Relaxed structures from a DFT study of the reaction O-H* + O-MoO2Cl* → (O)2MoO2* + HCl (later ligand exchange; following O-H* + MoO2Cl2 → O-MoO2Cl* + HCl; the grafted Mo is bonded to two O of the surface) on hydroxylated monoclinic HfO2(-111), with 2.3 terminal OH and 2.3 bridging OH per nm²

They can include metastable forms and reference structures, such as a clean host or a free molecule. Learned potentials proposed many of the starting structures, and made any amorphous part.

A slab (H10Hf36MoO80), relaxed in r2SCAN+rVV10 with the first 45 atoms held:
127
Lattice="11.8704 0 0 -4.9449 11.0328 0 0 0 27.5" pbc="T T F"
H 5.751 0.775 6.004
H 0.148 4.439 6
H 6.411 8.122 6.001
O 6.536 0.742 6.556
O 0.933 4.409 6.553
O 7.196 8.091 6.554
H 7.313 2.317 6.789
H 1.708 5.995 6.787
H -3.897 9.674 6.787
O 7.827 3.063 7.194
O 2.221 6.74 7.193
O -3.384 10.418 7.194
O 10.59 0.437 7.717
O 4.985 4.115 7.717
O -0.62 7.793 7.717
O 4.18 0.523 7.891
O -1.425 4.201 7.891
O 4.84 7.878 7.891
O 1.743 1.992 8.309
Hf 9.5 2.307 8.263
O 8.008 5.67 8.308
Hf 3.895 5.984 8.263
O 2.403 9.348 8.307
Hf -1.71 9.662 8.263
Hf 6.26 0.164 8.485
O 8.253 0.694 8.528
Hf 3.756 2.563 8.468
Hf 0.655 3.841 8.484
O 2.648 4.372 8.528
Hf -1.849 6.241 8.467
Hf 6.92 7.519 8.484
O -2.957 8.05 8.527
Hf 4.416 9.918 8.467
Hf 0.508 0.409 8.787
Hf 6.774 4.087 8.787
Hf 1.168 7.764 8.787
O 5.817 2.115 9.188
O 0.213 5.793 9.187
O 6.478 9.47 9.187
O -0.555 2.245 9.378
O 5.71 5.923 9.378
O 0.105 9.6 9.378
O 8.502 3.201 9.728
O 2.897 6.879 9.728
O -2.708 10.556 9.728
O 3.698 2.774 10.433
O -1.904 6.446 10.434
O 4.358 10.105 10.435
O 6.61 0.143 10.783
O 1.01 3.825 10.786
O 7.272 7.512 10.803
O 0.209 0.294 10.942
O 6.467 3.984 10.942
O 0.861 7.653 10.935
Hf 5.49 1.982 11.294
Hf -0.112 5.653 11.295
Hf 6.151 9.329 11.299
Hf -0.264 2.276 11.545
Hf 0.387 9.632 11.541
O 4.22 0.415 11.604
O -1.375 4.087 11.617
Hf 5.993 5.962 11.595
O 4.885 7.767 11.637
O 9.63 1.674 11.66
Hf 8.513 3.485 11.737
O 4.024 5.361 11.693
O -1.594 9.038 11.672
Hf -2.697 10.855 11.749
Hf 2.907 7.169 11.753
Hf 8.358 0.122 11.974
Hf 2.756 3.797 11.988
Hf -2.846 7.472 11.988
O 8.05 5.467 12.331
O 1.776 1.797 12.354
O 2.419 9.141 12.354
O 7.236 1.956 12.481
O 1.637 5.633 12.5
O -3.976 9.308 12.543
O 4.548 3.004 12.845
O -1.054 6.684 12.844
O 5.218 10.358 12.844
O -0.277 2.515 13.576
O 6.007 6.214 13.64
O 0.355 9.9 13.569
O 8.818 3.499 13.9
O -2.413 10.884 13.918
O 8.015 0.005 14.044
O 3.202 7.194 13.955
O 2.431 3.658 14.087
O -3.179 7.323 14.091
Hf 1.473 1.679 14.513
Hf 7.77 5.309 14.451
Hf 2.098 9.045 14.493
O 5.588 1.382 14.732
O 0.005 5.053 14.712
Hf 7.588 1.912 14.802
Hf 4.5 3.207 14.81
Hf 1.982 5.594 14.819
Hf -1.108 6.876 14.808
O 6.267 8.708 14.809
Hf -3.612 9.287 14.779
Hf 5.148 10.577 14.8
O 0.252 0.077 15.008
Hf -1.249 3.458 15.04
O 6.516 3.747 14.97
O 0.893 7.444 14.996
Hf -0.609 10.826 15.049
Hf 4.927 7.166 15.141
O 9.665 1.556 15.401
O 4.073 5.234 15.43
O -1.582 8.915 15.379
O -2.308 5.304 15.546
O 3.879 9.09 15.475
O 3.263 1.659 15.572
O 0.424 2.706 16.098
O 6.946 6.209 16.135
O 1.062 10.065 16.09
H 0.937 3.448 16.516
H 1.582 10.806 16.504
O 7.295 1.317 16.72
O 1.685 5.014 16.734
O -3.89 8.852 16.863
H 8.06 1.283 17.301
H 2.439 5.023 17.329
O 5.184 7.743 17.285
Mo 6.939 7.495 17.43
O 7.385 6.976 18.975

A slab (H10Hf36MoO80), relaxed in r2SCAN+rVV10 with the first 45 atoms held:
127
Lattice="11.8704 0 0 -4.9449 11.0328 0 0 0 27.5" pbc="T T F"
H 5.751 0.775 6.004
H 0.148 4.439 6
H 6.411 8.122 6.001
O 6.536 0.742 6.556
O 0.933 4.409 6.553
O 7.196 8.091 6.554
H 7.313 2.317 6.789
H 1.708 5.995 6.787
H -3.897 9.674 6.787
O 7.827 3.063 7.194
O 2.221 6.74 7.193
O -3.384 10.418 7.194
O 10.59 0.437 7.717
O 4.985 4.115 7.717
O -0.62 7.793 7.717
O 4.18 0.523 7.891
O -1.425 4.201 7.891
O 4.84 7.878 7.891
O 1.743 1.992 8.309
Hf 9.5 2.307 8.263
O 8.008 5.67 8.308
Hf 3.895 5.984 8.263
O 2.403 9.348 8.307
Hf -1.71 9.662 8.263
Hf 6.26 0.164 8.485
O 8.253 0.694 8.528
Hf 3.756 2.563 8.468
Hf 0.655 3.841 8.484
O 2.648 4.372 8.528
Hf -1.849 6.241 8.467
Hf 6.92 7.519 8.484
O -2.957 8.05 8.527
Hf 4.416 9.918 8.467
Hf 0.508 0.409 8.787
Hf 6.774 4.087 8.787
Hf 1.168 7.764 8.787
O 5.817 2.116 9.188
O 0.213 5.793 9.187
O 6.478 9.47 9.187
O -0.556 2.245 9.378
O 5.71 5.923 9.378
O 0.104 9.6 9.378
O 8.502 3.201 9.728
O 2.897 6.879 9.728
O -2.708 10.556 9.728
O 3.703 2.767 10.437
O -1.911 6.457 10.434
O 4.374 10.119 10.428
O 6.614 0.176 10.805
O 1.009 3.824 10.788
O 7.284 7.521 10.787
O 0.201 0.289 10.942
O 6.462 3.966 10.938
O 0.862 7.657 10.953
Hf 5.478 1.985 11.285
Hf -0.119 5.678 11.311
Hf 6.165 9.316 11.288
Hf -0.274 2.272 11.535
Hf 5.999 5.963 11.526
O 4.216 0.416 11.585
O -1.377 4.088 11.581
O 4.879 7.765 11.58
Hf 0.387 9.646 11.607
O 9.608 1.689 11.688
Hf 8.53 3.552 11.746
O 4.019 5.337 11.679
O -1.576 9.041 11.727
Hf 2.908 7.158 11.76
Hf -2.684 10.854 11.754
Hf 8.382 0.095 11.951
Hf 2.744 3.79 11.984
Hf -2.822 7.435 12.028
O 1.749 1.802 12.335
O 8 5.501 12.32
O 2.447 9.144 12.32
O 7.234 1.978 12.543
O 1.618 5.615 12.515
O -3.959 9.295 12.527
O 5.212 10.331 12.84
O 4.538 2.935 12.887
O -1.076 6.639 12.865
O 5.936 6.238 13.546
O -0.329 2.483 13.586
O 0.453 10.016 13.622
O 8.854 3.596 13.892
O 3.187 7.186 13.921
O -2.41 10.951 13.94
O 3.109 11.018 14.043
O 2.373 3.656 14.062
O -3.18 7.28 14.161
Hf 1.481 1.69 14.493
Hf 2.158 9.021 14.464
Hf 7.598 1.973 14.585
Hf 7.586 5.451 14.574
O 6.261 8.77 14.749
Hf -3.64 9.337 14.703
Hf 4.485 3.239 14.842
O -0.118 5.046 14.823
Hf 1.955 5.586 14.794
Hf 5.133 10.541 14.807
O 6.509 3.746 14.938
Hf -1.084 6.918 14.931
O 0.893 7.437 14.936
O 0.196 0.122 14.96
O 5.712 1.437 15.096
Hf -1.267 3.375 15.068
Hf 5.045 7.13 15.105
O -1.553 8.953 15.131
Hf -0.592 10.882 15.237
O 4.004 5.212 15.391
O 9.457 1.591 15.499
O 3.267 1.725 15.549
O 3.933 9.014 15.573
O 9.357 5.125 15.849
O 6.598 6.328 16.019
O 1.236 10.001 16.048
O 0.414 2.666 16.109
H 0.912 3.429 16.514
O 1.665 4.981 16.712
H -2.466 5.526 16.732
O -3.658 9.116 16.767
O -1.364 7.218 17.029
H 1.247 9.754 16.975
O -1.056 10.392 17.214
H 2.435 4.941 17.285
Mo -2.022 8.866 17.494
O -2.236 8.788 19.162

A slab (H10Hf36MoO80), relaxed in r2SCAN+rVV10 with the first 45 atoms held:
127
Lattice="11.8704 0 0 -4.9449 11.0328 0 0 0 27.5" pbc="T T F"
H 5.751 0.775 6.004
H 0.148 4.439 6
H 6.411 8.122 6.001
O 6.536 0.742 6.556
O 0.933 4.409 6.553
O 7.196 8.091 6.554
H 7.313 2.317 6.789
H 1.708 5.995 6.787
H -3.897 9.674 6.787
O 7.827 3.063 7.194
O 2.221 6.74 7.193
O -3.384 10.418 7.194
O 10.59 0.437 7.717
O 4.985 4.115 7.717
O -0.62 7.793 7.717
O 4.18 0.523 7.891
O -1.425 4.201 7.891
O 4.84 7.878 7.891
O 1.743 1.992 8.309
Hf 9.5 2.307 8.263
O 8.008 5.67 8.308
Hf 3.895 5.984 8.263
O 2.403 9.348 8.307
Hf -1.71 9.662 8.263
Hf 6.26 0.164 8.485
O 8.253 0.694 8.528
Hf 3.756 2.563 8.468
Hf 0.655 3.841 8.484
O 2.648 4.372 8.528
Hf -1.849 6.241 8.467
Hf 6.92 7.519 8.484
O -2.957 8.05 8.527
Hf 4.416 9.918 8.467
Hf 0.508 0.409 8.787
Hf 6.774 4.087 8.787
Hf 1.168 7.764 8.787
O 5.817 2.115 9.188
O 0.213 5.793 9.187
O 6.478 9.47 9.187
O -0.555 2.245 9.378
O 5.71 5.923 9.378
O 0.105 9.6 9.378
O 8.502 3.201 9.728
O 2.897 6.879 9.728
O -2.708 10.556 9.728
O 3.709 2.784 10.433
O -1.906 6.458 10.432
O 4.353 10.104 10.445
O 6.625 0.155 10.792
O 1.01 3.824 10.773
O 7.261 7.505 10.816
O 0.207 0.296 10.945
O 6.469 3.982 10.943
O 0.859 7.659 10.938
Hf 5.502 1.981 11.296
Hf -0.119 5.651 11.291
Hf 6.127 9.351 11.338
Hf -0.26 2.278 11.545
Hf 0.398 9.65 11.534
O 4.219 0.426 11.576
O -1.38 4.084 11.593
Hf 5.992 5.963 11.585
O 9.637 1.665 11.668
Hf 8.521 3.455 11.719
O 4.027 5.368 11.703
O 4.884 7.756 11.683
O -1.583 9.044 11.677
Hf -2.694 10.866 11.743
Hf 2.889 7.172 11.753
Hf 8.384 0.1 12.033
Hf 2.755 3.798 11.979
Hf -2.839 7.488 11.975
O 1.773 1.808 12.337
O 8.066 5.45 12.309
O 2.414 9.153 12.355
O 7.242 1.953 12.51
O 1.616 5.618 12.483
O -3.961 9.31 12.525
O 4.559 3.013 12.851
O -1.074 6.673 12.853
O 5.2 10.323 12.899
O -0.272 2.566 13.572
O 0.371 9.969 13.554
O 6.078 6.204 13.679
O 8.834 3.518 13.874
O 3.115 7.174 13.903
O -2.383 10.916 13.895
O 8.021 0.012 14.115
O 2.419 3.664 14.071
O -3.209 7.307 14.095
Hf 7.839 5.28 14.366
Hf 1.476 1.694 14.495
Hf 2.068 9.045 14.49
Hf -3.595 9.311 14.736
O 5.603 1.432 14.768
Hf 7.591 1.934 14.838
Hf 4.495 3.24 14.811
O -0.028 5.078 14.752
Hf 1.957 5.595 14.806
Hf -1.128 6.898 14.82
O 6.288 8.715 14.843
O 0.261 0.103 14.902
Hf 4.886 7.187 15.028
O 0.863 7.454 15.002
Hf 5.132 10.607 14.979
Hf -0.602 10.861 15.046
Hf -1.241 3.462 15.058
O 6.553 3.83 15.057
O 4.055 5.244 15.347
O -1.554 8.929 15.301
O 9.659 1.623 15.413
O 3.837 8.991 15.448
O 3.267 1.688 15.563
O -2.374 5.323 15.579
O 0.434 2.712 16.094
O 1.046 10.074 16.092
H 0.952 3.443 16.522
H 1.578 10.806 16.51
O 7.328 1.287 16.737
O 1.712 5.019 16.729
O -3.77 8.961 16.787
O 5.614 7.189 16.937
O 5.524 10.243 17.057
H 8.101 1.207 17.305
H 2.468 5.035 17.321
Mo 6.436 8.761 17.469
O 6.576 8.7 19.144

A slab (H10Hf36MoO80), relaxed in r2SCAN+rVV10 with the first 45 atoms held:
127
Lattice="11.8704 0 0 -4.9449 11.0328 0 0 0 27.5" pbc="T T F"
H 5.751 0.775 6.004
H 0.148 4.439 6
H 6.411 8.122 6.001
O 6.536 0.742 6.556
O 0.933 4.409 6.553
O 7.196 8.091 6.554
H 7.313 2.317 6.789
H 1.708 5.995 6.787
H -3.897 9.674 6.787
O 7.827 3.063 7.194
O 2.221 6.74 7.193
O -3.384 10.418 7.194
O 10.59 0.437 7.717
O 4.985 4.115 7.717
O -0.62 7.793 7.717
O 4.18 0.523 7.891
O -1.425 4.201 7.891
O 4.84 7.878 7.891
O 1.743 1.992 8.309
Hf 9.5 2.307 8.263
O 8.008 5.67 8.308
Hf 3.895 5.984 8.263
O 2.403 9.348 8.307
Hf -1.71 9.662 8.263
Hf 6.26 0.164 8.485
O 8.253 0.694 8.528
Hf 3.756 2.563 8.468
Hf 0.655 3.841 8.484
O 2.648 4.372 8.528
Hf -1.849 6.241 8.467
Hf 6.92 7.519 8.484
O -2.957 8.05 8.527
Hf 4.416 9.918 8.467
Hf 0.508 0.409 8.787
Hf 6.774 4.087 8.787
Hf 1.168 7.764 8.787
O 5.817 2.115 9.188
O 0.213 5.793 9.187
O 6.478 9.47 9.187
O -0.555 2.245 9.378
O 5.71 5.923 9.378
O 0.105 9.6 9.378
O 8.502 3.201 9.728
O 2.897 6.879 9.728
O -2.708 10.556 9.728
O 3.688 2.726 10.431
O -1.911 6.441 10.437
O 4.346 10.114 10.427
O 6.588 0.133 10.789
O 1.013 3.796 10.786
O 7.288 7.511 10.804
O 0.211 0.289 10.935
O 6.488 3.997 10.944
O 0.864 7.658 10.941
Hf 5.498 1.976 11.29
Hf -0.109 5.642 11.293
Hf 6.131 9.331 11.283
Hf -0.274 2.258 11.542
Hf 6.01 5.967 11.549
O 9.619 1.684 11.646
O -1.373 4.078 11.603
O 4.879 7.773 11.594
Hf 0.382 9.616 11.601
O 4.237 0.405 11.703
O 4.021 5.363 11.651
O -1.594 9.023 11.66
Hf -2.676 10.829 11.742
Hf 8.515 3.522 11.771
Hf 2.905 7.175 11.754
Hf 8.352 0.137 11.959
Hf 2.765 3.803 11.956
Hf -2.81 7.433 12.024
O 1.8 1.736 12.389
O 8.056 5.512 12.422
O 2.395 9.16 12.375
O 7.23 1.953 12.475
O 1.638 5.625 12.48
O -3.984 9.309 12.509
O 4.571 3.048 12.809
O -1.044 6.628 12.837
O 5.178 10.374 12.822
O -0.279 2.486 13.562
O 5.965 6.232 13.562
O 0.253 9.744 13.684
O 8.827 3.43 13.885
O 3.204 7.182 13.91
O 2.423 3.666 14.026
O -2.37 10.751 14.076
O 3.061 11.03 14.058
O -2.979 7.478 14.214
Hf 1.475 1.674 14.511
Hf 2.107 8.986 14.505
Hf 7.655 5.419 14.641
O 6.153 8.781 14.642
O 5.615 1.455 14.663
O 0.02 4.946 14.691
Hf -3.856 9.331 14.661
Hf 7.609 1.947 14.791
Hf 4.497 3.283 14.763
Hf 2.017 5.579 14.778
Hf 5.039 10.581 14.793
O 0.15 0.13 14.922
Hf -1.038 6.637 14.867
Hf -1.284 3.369 15.037
O 6.523 3.776 14.994
O 0.91 7.372 14.98
Hf 5.036 7.099 15.107
Hf -0.511 11.013 15.12
O 4.037 5.233 15.406
O 9.637 1.534 15.455
O 3.291 1.782 15.496
O 9.531 5.172 15.557
O 3.894 9.019 15.59
O 6.655 6.408 16.009
O 1.193 10.097 16.03
O 0.441 2.661 16.088
H 0.94 3.433 16.479
H 1.688 10.781 16.543
O 7.264 1.417 16.722
O 1.675 4.959 16.687
O -1.22 7.647 16.7
O -3.648 9.101 16.694
O -1.236 10.507 17.008
H 7.994 1.447 17.345
H 2.408 4.949 17.307
Mo -2.052 8.997 17.522
O -2.155 8.828 19.198
